Relaxed structures from a DFT study of these cases:
- N on O's site near the interface of amorphous Al2O3 on amorphous InGaZnO4
- N on O's site with added H near the interface of amorphous Al2O3 on amorphous InGaZnO4

They can include metastable forms and reference structures, such as a clean host or a free molecule. Learned potentials proposed many of the starting structures, and made any amorphous part.

A periodic cell (Al52Ga20In20NO157Zn20, charge +4, net moment 1 μB), relaxed in r2SCAN:
270
Lattice="11 0 0 0 11 0 0 0 25.6374" pbc="T T T"
Ga 8.298 3.688 0.324
O 7.573 9.467 0.275
O 0.243 9.9 0.269
In 2.569 3.939 0.523
Zn 6.888 0.221 0.692
Zn 3.516 0.524 0.669
O 5.67 7.19 0.698
Ga 5.694 5.284 1.054
O 8.967 5.285 1.052
In 10.931 6.109 1.089
In 9.402 9.059 1.11
O 5.842 3.19 1.176
In 3.535 7.473 1.159
O 1.367 7.706 1.168
O 3.848 5.349 1.383
O 9.112 2.618 1.623
O 3.095 2.166 1.663
Zn 0.02 2.876 1.696
O 3.308 9.867 1.694
O 0.409 0.935 1.785
Zn 1.441 9.636 1.851
O 0.937 4.514 2.149
O 5.831 0.226 2.415
O 9.71 7.475 2.542
Ga 5.778 2.071 2.56
O 8.818 10.499 2.608
O 6.426 5.533 2.819
Zn 8.494 5.74 2.918
Ga 10.387 0.275 3.149
O 4.285 7.723 3.138
Ga 2.875 2.031 3.459
Zn 8.874 2.823 3.522
In 4.287 9.897 3.538
O 0.446 9.701 3.558
O 7.148 2.083 3.801
O 1.199 6.729 3.85
O 4.623 2.683 3.898
Zn 4.976 4.691 3.891
Ga 1.379 4.866 3.947
Ga 10.829 7.921 3.946
In 6.108 7.313 4.122
O 1.541 2.969 4.214
O 9.37 4.513 4.243
In 7.421 10.926 4.235
O 3.011 0.474 4.454
Zn 3.015 7.095 4.55
O 10.071 1.393 4.572
O 3.221 5.113 4.596
O 6.002 9.395 4.636
O 7.95 6.894 4.937
Zn 1.655 10.169 5.04
O 3.067 8.89 5.257
Ga 5.869 2.496 5.456
O 6.21 4.316 5.458
Zn 0.178 2.848 5.614
O 8.669 10.081 5.745
O 10.602 8.038 5.768
O 0.854 4.783 5.892
In 8.251 4.954 5.913
O 5.041 6.784 5.934
O 6.918 1.13 6.049
In 2.823 4.092 6.434
Zn 3.019 0.973 6.603
O 4.309 2.48 6.581
In 8.548 8.162 6.585
In 9.842 0.527 6.661
Zn 0.146 6.287 6.747
In 4.583 8.603 6.725
O 0.794 10.593 6.735
O 1.643 2.426 7.103
O 9.822 2.648 7.081
O 4.51 10.669 7.126
Zn 5.646 5.404 7.234
O 9.29 6.239 7.338
Ga 0.442 8.88 7.299
O 1.529 7.454 7.59
O 6.752 8.753 7.611
In 6.695 10.91 7.664
O 7.381 4.399 7.782
O 4.028 4.544 8.125
O 8.603 0.447 8.393
O 9.97 8.848 8.419
In 8.133 2.597 8.541
Ga 4.462 2.695 8.527
O 6.117 1.91 8.697
In 0.284 3.079 8.693
O 3.963 8.612 8.838
Zn 8.442 5.538 9.008
Ga 4.202 10.436 8.983
O 3.399 1.093 9.065
O 5.858 6.233 9.09
Zn 2.25 7.381 9.323
O 0.039 1.121 9.428
O 9.496 3.904 9.64
In 6.275 8.197 9.617
O 5.922 10.425 9.734
Zn 1.757 0.77 9.984
O 1.628 3.986 9.991
Ga 4.649 5.243 10.048
Ga 9.944 7.92 10.036
O 8.244 7.102 10.194
In 9.484 0.207 10.418
O 4.497 3.384 10.388
O 0.448 6.945 10.38
O 1.878 9.73 10.479
Zn 6.108 1.373 10.578
O 8.029 1.727 10.649
O 3.257 6.414 10.605
Ga 2.818 3.175 11.21
O 9.745 9.341 11.26
N 2.651 9.438 11.414
In 1.017 5.37 11.626
O 2.25 1.514 11.687
In 9.198 3.063 11.684
O 5.634 8.496 11.652
O 5.481 5.785 11.893
Ga 4.313 7.239 11.914
Zn 7.496 6.361 11.966
O 5.361 1.056 12.294
O 0.036 3.576 12.345
Zn 5.574 10.201 12.409
O 10.124 0.944 12.455
O 8.195 4.672 12.485
O 2.747 4.397 12.565
Ga 0.902 1.305 12.9
Ga 9.798 8.977 13.07
O 8.277 7.814 13.178
Zn 4.414 4.764 13.363
O 3.34 7.581 13.377
Ga 2.171 9.089 13.366
O 0.478 8.268 13.505
O 0.305 5.658 13.641
Ga 6.041 1.97 13.709
O 7.889 2.184 13.761
O 1.529 10.787 13.814
O 5.921 3.78 13.998
Al 7.77 4.093 14.091
Al 0.016 3.99 14.156
O 6.412 10.116 14.197
O 0.662 2.298 14.408
Ga 7.113 8.444 14.4
O 9.458 9.943 14.609
Al 0.509 6.966 14.729
In 9.403 1.088 14.784
O 9.386 3.817 14.949
O 7.442 5.629 15.058
O 3.065 9.257 15.104
O 4.12 5.712 15.228
Al 3.654 7.546 15.266
O 5.678 7.597 15.33
O 5.381 1.443 15.39
O 1.983 6.78 15.622
Al 1.928 10.512 15.565
O 3.076 3.385 15.744
Al 5.792 5.711 15.828
O 10.148 7.289 15.817
Al 6.235 10.946 15.773
O 0.725 4.275 15.942
Al 2.471 5.05 15.999
Al 1.382 2.521 16.081
Al 8.583 6.475 16.161
O 8.007 8.303 16.19
Al 9.806 9.068 16.188
O 7.894 0.31 16.282
O 2.263 1.024 16.29
O 0.473 9.754 16.318
Al 4.596 2.763 16.376
O 10.491 1.881 16.594
Al 9.693 3.526 16.747
O 5.703 4.143 16.773
O 5.511 9.766 16.851
Al 6.38 8.182 17.04
O 8.004 2.83 17.323
O 8.905 5.136 17.273
O 3.961 7.687 17.298
O 6.699 6.382 17.406
Al 7.208 4.354 17.69
O 2.724 10.212 17.728
Al 7.892 1.161 17.831
O 2.473 5.238 17.787
O 4.305 1.964 17.904
Al 4.155 9.342 17.886
O 1.54 2.595 18.039
Al 1.005 9.635 18.011
Al 2.656 1.092 18.129
Al 2.709 6.891 18.305
O 10.08 9.106 18.367
O 10.331 3.541 18.519
O 1.324 7.975 18.489
Al 10.869 1.789 18.635
Al 1.167 4.298 18.648
O 6.464 0.533 18.658
O 0.822 0.193 18.832
O 9.299 0.84 18.824
O 6.757 8.489 18.759
O 0.136 5.75 18.993
Al 7.203 6.781 19.233
Al 10.678 7.452 19.157
Al 9.444 5.033 19.259
O 7.447 4.785 19.392
O 8.96 6.855 19.36
Al 5.112 1.551 19.46
Al 9.459 10.287 19.628
O 4.543 9.36 19.659
Al 6.371 9.978 19.822
O 3.335 0.943 19.87
O 3.426 6.763 19.916
O 1.897 4.207 20.325
O 0.434 1.905 20.444
O 5.908 6.404 20.393
O 5.956 2.83 20.461
O 7.993 10.162 20.528
Al 0.958 0.184 20.703
Al 6.1 4.637 20.836
Al 4.811 7.784 20.775
O 5.551 0.379 20.885
O 2.117 9.789 20.86
Al 3.782 10.561 20.94
O 9.717 4.655 20.983
Al 2.933 5.473 20.997
O 0.128 7.536 20.965
O 10.483 10.223 21.033
Al 1.315 2.968 21.472
O 6.166 8.803 21.482
O 4.32 4.592 21.666
Al 6.557 1.665 21.831
Al 1.726 8.277 21.827
Al 10.976 5.663 21.865
O 1.683 6.342 21.983
O 3.582 8.15 22.073
O 8.224 2.31 22.248
Al 7.573 9.613 22.162
O 7.141 4.846 22.33
Al 8.779 4.118 22.41
O 0.959 0.458 22.513
O 2.683 2.42 22.509
O 0.496 3.997 22.637
O 3.854 10.914 22.766
Al 4.109 3.367 22.946
Al 10.587 10.225 22.874
O 6.972 0.1 23.029
O 9.053 9.059 22.988
O 5.583 2.402 23.141
O 9.75 5.959 23.095
Al 2.434 0.819 23.312
O 0.772 8.862 23.288
O 4.995 6.398 23.673
Al 4.145 7.881 23.709
Al 6.562 5.75 23.751
Al 9.243 7.46 23.801
Al 5.332 10.812 23.762
Al 8.667 1.666 23.869
O 9.98 0.498 24.181
O 9.314 3.502 24.17
O 7.552 7.164 24.231
Al 0.102 3.881 24.333
O 5.355 9.112 24.28
O 4.035 3.465 24.711
O 2.814 8.04 24.82
O 2.11 0.486 24.968
Al 5.696 2.636 25.035
Al 1.033 8.399 25.045
O 6.688 4.58 25.111
O 7.494 1.935 25.194
O 1.009 5.124 25.168
O 10.26 7.662 25.239
O 5.183 0.793 25.251
Al 6.543 8.219 25.253
O 0.57 2.546 25.374
Al 0.413 0.724 25.533

A periodic cell (Al52Ga20In20NO157Zn20, charge +2, net moment 1 μB), relaxed in r2SCAN:
270
Lattice="11 0 0 0 11 0 0 0 25.6374" pbc="T T T"
Ga 8.294 3.738 0.306
O 7.557 9.46 0.254
O 0.258 9.905 0.257
In 2.564 3.939 0.478
Zn 6.911 0.235 0.637
Zn 3.514 0.531 0.646
O 5.685 7.192 0.699
Ga 5.679 5.282 1.038
O 8.952 5.325 1.09
In 10.928 6.128 1.12
In 3.536 7.48 1.1
In 9.402 9.068 1.064
O 5.825 3.192 1.154
O 1.364 7.707 1.154
O 3.832 5.357 1.335
O 3.075 2.191 1.624
O 9.099 2.652 1.592
O 3.325 9.822 1.592
Zn 0.007 2.893 1.653
O 0.409 0.958 1.758
Zn 1.454 9.63 1.843
O 0.912 4.51 2.189
O 5.844 0.23 2.376
Ga 5.79 2.081 2.545
O 8.822 10.541 2.526
O 9.705 7.53 2.554
O 6.393 5.503 2.816
Zn 8.495 5.784 2.95
Ga 10.39 0.28 3.11
O 4.238 7.706 3.104
Ga 2.85 2.03 3.417
Zn 8.857 2.849 3.483
In 4.284 9.877 3.454
O 0.461 9.732 3.563
O 7.156 2.077 3.785
O 4.605 2.671 3.873
Zn 4.957 4.673 3.913
O 1.133 6.747 3.86
Ga 1.358 4.882 3.971
Ga 10.805 7.987 3.974
In 6.062 7.279 4.079
In 7.37 10.903 4.13
O 2.989 0.393 4.196
O 1.619 2.996 4.317
O 9.372 4.507 4.262
O 10.097 1.444 4.506
Zn 2.954 7.12 4.503
O 3.209 5.159 4.603
O 5.988 9.35 4.569
O 7.944 6.857 4.849
Zn 1.715 10.241 5.057
O 3.054 8.876 5.254
Ga 5.761 2.439 5.461
O 6.175 4.249 5.472
O 8.729 10.043 5.52
Zn 0.146 2.91 5.635
O 10.58 8.087 5.819
O 0.836 4.832 5.91
In 8.222 4.94 5.909
O 5.129 6.772 5.949
O 6.73 0.981 5.952
In 2.806 4.057 6.416
In 9.775 0.545 6.486
In 8.464 8.18 6.459
O 4.224 2.401 6.602
In 4.561 8.578 6.711
O 0.78 10.648 6.719
Zn 0.112 6.329 6.776
Zn 2.837 0.967 7.025
O 9.79 2.618 7.066
O 1.552 2.477 7.158
Zn 5.638 5.371 7.262
O 9.225 6.322 7.335
O 4.319 10.599 7.254
Ga 0.407 8.952 7.352
O 6.775 8.788 7.594
O 1.471 7.514 7.656
In 6.497 10.945 7.687
O 7.406 4.366 7.752
O 4.021 4.537 8.087
O 8.519 0.418 8.187
In 8.14 2.573 8.542
Ga 4.444 2.712 8.571
O 10.059 9.048 8.628
O 6.116 1.917 8.717
In 0.26 3.033 8.779
O 4.094 8.431 8.798
Zn 8.403 5.528 9.021
O 3.344 1.135 9.069
O 5.986 6.126 9.142
Ga 4.072 10.306 9.164
Zn 2.344 7.348 9.322
O 0.088 1.061 9.516
In 6.279 8.15 9.604
O 9.46 3.853 9.65
O 5.859 10.397 9.737
O 1.627 3.99 10.005
In 9.464 10.944 10.043
Ga 10.008 7.9 10.129
Zn 1.777 0.676 10.176
Ga 4.745 5.244 10.175
O 8.318 7.095 10.214
O 4.495 3.401 10.398
O 0.534 6.967 10.41
Zn 6.199 1.261 10.597
O 8.145 1.521 10.575
O 3.348 6.438 10.633
O 2.736 9.921 10.589
Ga 2.816 3.183 11.223
O 9.832 9.365 11.316
In 1.028 5.377 11.656
O 5.79 8.417 11.664
O 2.236 1.558 11.784
In 9.183 2.878 11.761
N 3.254 9.761 11.843
O 5.513 5.747 11.954
Zn 7.544 6.347 12.002
Ga 4.393 7.252 11.978
O 5.348 1.101 12.259
O 10.966 3.656 12.319
O 8.151 4.584 12.423
Zn 5.214 10.174 12.409
O 2.759 4.43 12.546
O 10.117 1.042 12.737
Ga 0.926 1.326 13.043
Ga 9.824 9.002 13.124
O 8.321 7.803 13.2
Ga 2.198 9.137 13.344
Zn 4.37 4.787 13.428
O 3.336 7.503 13.401
O 0.511 8.283 13.511
Ga 5.972 1.994 13.694
O 7.818 2.186 13.741
O 0.379 5.679 13.69
O 1.455 10.793 13.92
O 5.884 3.8 14.04
Al 0.029 4.019 14.13
Al 7.755 4.079 14.065
O 6.306 10.111 14.141
O 0.959 2.533 14.372
Ga 7.102 8.482 14.354
O 9.423 9.913 14.662
In 9.322 1.065 14.79
Al 0.53 7.004 14.763
O 9.402 3.789 14.889
O 7.45 5.618 15.031
O 3.09 9.263 15.084
O 4.114 5.714 15.275
Al 3.66 7.544 15.265
O 5.68 7.593 15.301
O 5.319 1.446 15.376
Al 1.942 10.491 15.627
O 1.987 6.802 15.679
Al 6.166 10.937 15.72
O 3.077 3.426 15.818
Al 5.804 5.691 15.819
O 10.136 7.281 15.818
Al 1.411 2.545 16.098
O 0.667 4.296 16.079
Al 2.456 5.076 16.061
O 7.82 0.303 16.245
Al 8.559 6.481 16.163
O 7.99 8.307 16.183
Al 9.802 9.043 16.231
O 2.275 1.032 16.308
O 0.481 9.71 16.342
Al 4.589 2.766 16.405
O 10.522 1.868 16.492
Al 9.772 3.544 16.696
O 5.719 4.128 16.781
O 5.486 9.768 16.835
Al 6.36 8.183 17.012
O 8.895 5.105 17.228
O 8.03 2.793 17.267
O 3.978 7.679 17.32
O 6.708 6.385 17.37
Al 7.241 4.3 17.665
O 2.713 10.196 17.703
Al 7.872 1.141 17.799
O 2.516 5.239 17.835
O 4.301 1.957 17.93
Al 4.15 9.337 17.886
Al 0.994 9.613 18.04
Al 2.643 1.084 18.144
O 1.533 2.591 18.06
Al 2.72 6.893 18.344
O 10.082 9.1 18.375
O 10.304 3.505 18.505
O 1.341 7.974 18.529
Al 10.867 1.786 18.646
Al 1.152 4.316 18.625
O 6.459 0.521 18.658
O 6.729 8.484 18.737
O 0.828 0.195 18.828
O 9.3 0.815 18.767
O 0.106 5.749 18.852
Al 9.451 5.042 19.202
Al 7.195 6.772 19.192
Al 10.685 7.432 19.226
O 8.937 6.846 19.289
O 7.441 4.757 19.36
Al 5.107 1.522 19.48
Al 9.454 10.282 19.619
O 4.533 9.35 19.654
Al 6.359 9.968 19.812
O 3.327 0.903 19.881
O 3.421 6.755 19.959
O 1.855 4.249 20.335
O 0.429 1.906 20.441
O 5.917 6.392 20.368
O 5.976 2.807 20.459
O 7.982 10.156 20.507
Al 0.95 0.186 20.706
Al 6.125 4.623 20.81
Al 4.816 7.768 20.767
O 2.066 9.76 20.847
O 5.551 0.358 20.89
O 9.751 4.729 20.931
O 0.099 7.486 20.957
O 10.44 10.306 21.04
Al 3.742 10.495 20.951
Al 2.921 5.477 21.067
Al 1.271 3.001 21.466
O 6.179 8.782 21.472
O 4.352 4.576 21.644
Al 6.587 1.66 21.824
Al 0.029 5.798 21.801
Al 1.651 8.172 21.768
O 3.589 8.222 22.035
Al 7.576 9.613 22.142
O 1.788 6.279 22.16
O 8.255 2.339 22.25
O 7.176 4.853 22.308
Al 8.867 4.194 22.387
O 0.961 0.456 22.517
O 2.66 2.452 22.497
O 0.393 3.962 22.626
O 3.841 10.932 22.761
Al 4.117 3.359 22.914
Al 10.587 10.223 22.853
O 6.972 0.097 23.013
O 9.044 9.074 22.991
O 5.591 2.393 23.126
O 9.764 5.947 23.082
Al 2.43 0.845 23.295
O 0.748 8.848 23.273
Al 6.571 5.754 23.715
O 5.011 6.428 23.652
Al 4.124 7.895 23.66
Al 5.327 10.816 23.735
Al 9.257 7.461 23.767
Al 8.694 1.714 23.87
O 9.984 0.519 24.189
O 9.3 3.537 24.212
O 7.563 7.162 24.21
Al 0.089 3.915 24.326
O 5.341 9.117 24.264
O 4.045 3.469 24.681
O 2.807 8.037 24.791
O 2.111 0.516 24.954
Al 5.697 2.63 25.01
Al 1.028 8.395 25.014
O 6.687 4.599 25.1
O 5.181 0.795 25.231
O 7.489 1.939 25.178
O 0.992 5.135 25.197
O 10.253 7.659 25.23
Al 6.533 8.211 25.218
O 0.575 2.569 25.357
Al 0.414 0.736 25.507

A periodic cell (Al52Ga20In20NO157Zn20, charge +3, net moment 2 μB), relaxed in r2SCAN:
270
Lattice="11 0 0 0 11 0 0 0 25.6374" pbc="T T T"
Ga 8.299 3.703 0.318
O 7.561 9.462 0.279
O 0.245 9.902 0.266
In 2.571 3.938 0.508
Zn 6.889 0.225 0.662
Zn 3.518 0.53 0.656
O 5.675 7.196 0.696
Ga 5.697 5.292 1.04
O 8.961 5.294 1.07
In 10.928 6.114 1.085
In 3.54 7.474 1.141
In 9.4 9.059 1.089
O 5.849 3.194 1.172
O 1.368 7.704 1.164
O 3.851 5.348 1.38
O 9.107 2.626 1.623
O 3.101 2.171 1.661
Zn 0.015 2.884 1.678
O 3.307 9.883 1.697
O 0.41 0.943 1.781
Zn 1.442 9.632 1.836
O 0.927 4.517 2.163
O 5.846 0.227 2.417
O 9.709 7.487 2.544
Ga 5.789 2.072 2.552
O 8.827 10.494 2.612
O 6.423 5.537 2.816
Zn 8.497 5.749 2.927
Ga 10.393 0.278 3.141
O 4.282 7.729 3.129
Ga 2.88 2.032 3.453
Zn 8.878 2.83 3.516
In 4.293 9.902 3.53
O 0.456 9.707 3.557
O 7.153 2.089 3.803
O 4.631 2.683 3.893
Zn 4.973 4.69 3.877
Ga 1.38 4.872 3.948
O 1.197 6.736 3.862
Ga 10.83 7.932 3.941
In 6.105 7.312 4.112
O 1.569 2.978 4.239
In 7.423 10.927 4.222
O 9.371 4.514 4.254
O 3.018 0.479 4.457
Zn 3.017 7.102 4.541
O 10.081 1.395 4.57
O 3.225 5.122 4.594
O 6.003 9.395 4.634
O 7.947 6.892 4.934
Zn 1.66 10.173 5.038
O 3.071 8.894 5.257
Ga 5.872 2.498 5.45
O 6.207 4.319 5.458
Zn 0.177 2.853 5.612
O 8.662 10.084 5.746
O 10.597 8.043 5.766
O 0.855 4.786 5.894
In 8.246 4.954 5.917
O 5.047 6.787 5.932
O 6.92 1.131 6.046
In 2.825 4.085 6.423
Zn 3.022 0.975 6.597
O 4.314 2.478 6.58
In 8.545 8.162 6.58
In 9.841 0.53 6.654
Zn 0.144 6.291 6.742
In 4.589 8.607 6.718
O 0.792 10.593 6.731
O 1.644 2.425 7.106
O 9.823 2.649 7.082
O 4.515 10.672 7.122
Zn 5.64 5.404 7.232
O 9.287 6.241 7.338
Ga 0.435 8.884 7.299
O 1.523 7.459 7.59
O 6.754 8.752 7.61
In 6.7 10.91 7.66
O 7.381 4.398 7.785
O 4.024 4.543 8.119
O 8.607 0.447 8.392
O 9.968 8.851 8.425
In 8.134 2.595 8.546
Ga 4.462 2.697 8.529
O 6.117 1.911 8.704
In 0.286 3.075 8.696
O 3.962 8.614 8.831
Zn 8.446 5.535 9.011
Ga 4.204 10.436 8.978
O 3.399 1.091 9.065
O 5.853 6.232 9.087
Zn 2.246 7.382 9.321
O 0.046 1.112 9.422
O 9.495 3.898 9.642
In 6.272 8.195 9.617
O 5.926 10.424 9.723
Zn 1.762 0.766 9.994
O 1.624 3.988 9.992
Ga 9.94 7.921 10.042
Ga 4.649 5.244 10.055
O 8.242 7.1 10.194
In 9.496 0.203 10.424
O 4.489 3.386 10.387
O 0.444 6.943 10.376
O 1.879 9.726 10.485
Zn 6.114 1.358 10.582
O 3.256 6.418 10.599
O 8.035 1.716 10.651
Ga 2.81 3.178 11.215
O 9.749 9.337 11.269
N 2.643 9.435 11.428
In 1.007 5.374 11.634
O 5.618 8.502 11.641
O 2.251 1.513 11.693
In 9.197 3.049 11.698
O 5.478 5.786 11.891
Ga 4.307 7.238 11.916
Zn 7.493 6.362 11.979
O 5.362 1.05 12.297
O 0.031 3.585 12.341
Zn 5.567 10.193 12.431
O 10.139 0.936 12.456
O 8.191 4.667 12.478
O 2.747 4.408 12.561
Ga 0.917 1.282 12.922
Ga 9.797 8.974 13.087
O 8.264 7.827 13.17
Zn 4.409 4.764 13.378
O 3.335 7.571 13.378
Ga 2.167 9.079 13.389
O 0.474 8.26 13.516
O 0.288 5.662 13.642
Ga 6.039 1.966 13.716
O 7.89 2.173 13.751
O 1.543 10.779 13.843
O 5.926 3.778 13.984
Al 7.774 4.096 14.091
Al 0.022 3.989 14.159
O 6.409 10.114 14.206
O 0.699 2.315 14.396
Ga 7.123 8.446 14.422
O 9.456 9.932 14.629
Al 0.494 6.957 14.748
In 9.388 1.074 14.803
O 9.387 3.796 14.94
O 7.444 5.635 15.047
O 3.082 9.247 15.107
O 4.126 5.707 15.227
Al 3.657 7.537 15.276
O 5.674 7.596 15.327
O 5.375 1.442 15.395
O 1.984 6.774 15.614
Al 1.953 10.497 15.61
O 3.084 3.387 15.742
Al 5.798 5.706 15.83
O 10.127 7.28 15.825
Al 6.22 10.94 15.784
O 0.735 4.279 15.93
Al 2.474 5.05 16.009
Al 1.389 2.525 16.079
Al 8.558 6.475 16.2
O 7.994 8.31 16.202
Al 9.81 9.058 16.228
O 7.88 0.294 16.287
O 2.272 1.033 16.293
O 0.482 9.738 16.323
Al 4.587 2.754 16.396
O 10.491 1.868 16.567
Al 9.677 3.5 16.747
O 5.704 4.134 16.767
O 5.489 9.759 16.85
Al 6.359 8.178 17.046
O 7.987 2.795 17.31
O 8.877 5.093 17.252
O 3.964 7.669 17.312
O 6.704 6.381 17.388
Al 7.202 4.317 17.698
O 2.716 10.203 17.693
Al 7.88 1.136 17.842
O 2.505 5.227 17.79
O 4.296 1.96 17.925
Al 4.141 9.329 17.895
O 1.535 2.605 18.035
Al 0.997 9.623 18.028
Al 2.638 1.085 18.144
Al 2.712 6.875 18.341
O 10.089 9.114 18.363
O 10.307 3.514 18.51
O 1.343 7.977 18.502
Al 1.17 4.313 18.646
O 6.448 0.514 18.657
Al 10.868 1.788 18.651
O 0.84 0.204 18.82
O 9.3 0.827 18.814
O 0.12 5.749 18.845
O 6.731 8.479 18.759
Al 9.46 5.049 19.212
Al 7.2 6.772 19.228
Al 10.698 7.435 19.222
O 8.947 6.852 19.277
O 7.432 4.773 19.385
Al 5.101 1.526 19.484
Al 9.455 10.278 19.632
O 4.527 9.346 19.659
Al 6.353 9.965 19.832
O 3.327 0.908 19.879
O 3.413 6.746 19.956
O 1.872 4.245 20.341
O 0.447 1.911 20.436
O 5.91 6.397 20.392
O 5.972 2.811 20.462
O 7.982 10.149 20.514
Al 0.956 0.187 20.709
Al 6.118 4.626 20.837
Al 4.807 7.77 20.781
O 2.072 9.762 20.848
O 5.549 0.363 20.894
O 9.753 4.738 20.935
O 0.109 7.487 20.951
O 10.45 10.301 21.043
Al 3.744 10.504 20.958
Al 2.924 5.48 21.086
Al 1.278 2.998 21.477
O 6.171 8.793 21.48
O 4.351 4.577 21.666
Al 6.586 1.668 21.832
Al 0.028 5.803 21.813
Al 1.654 8.175 21.775
O 3.583 8.211 22.049
O 1.784 6.277 22.17
Al 7.576 9.615 22.154
O 8.255 2.342 22.254
O 7.18 4.855 22.321
Al 8.874 4.196 22.398
O 0.965 0.46 22.52
O 2.66 2.453 22.517
O 0.385 3.956 22.627
O 3.843 10.934 22.769
Al 4.114 3.362 22.939
Al 10.591 10.224 22.86
O 6.977 0.105 23.019
O 9.047 9.074 22.997
O 5.589 2.393 23.139
O 9.762 5.95 23.087
Al 2.43 0.842 23.309
O 0.756 8.849 23.281
Al 6.573 5.757 23.728
O 5.014 6.433 23.66
Al 4.129 7.902 23.679
Al 5.332 10.826 23.742
Al 9.257 7.463 23.777
Al 8.694 1.708 23.87
O 9.989 0.518 24.192
O 9.309 3.525 24.219
O 7.565 7.165 24.226
Al 0.101 3.897 24.332
O 5.352 9.127 24.269
O 4.045 3.465 24.707
O 2.825 8.065 24.827
O 2.11 0.5 24.968
Al 5.706 2.64 25.025
Al 1.035 8.399 25.022
O 6.682 4.592 25.105
O 5.186 0.796 25.247
O 7.497 1.937 25.19
O 1.014 5.126 25.181
O 10.258 7.659 25.237
Al 6.537 8.218 25.229
O 0.583 2.56 25.378
Al 0.411 0.731 25.52
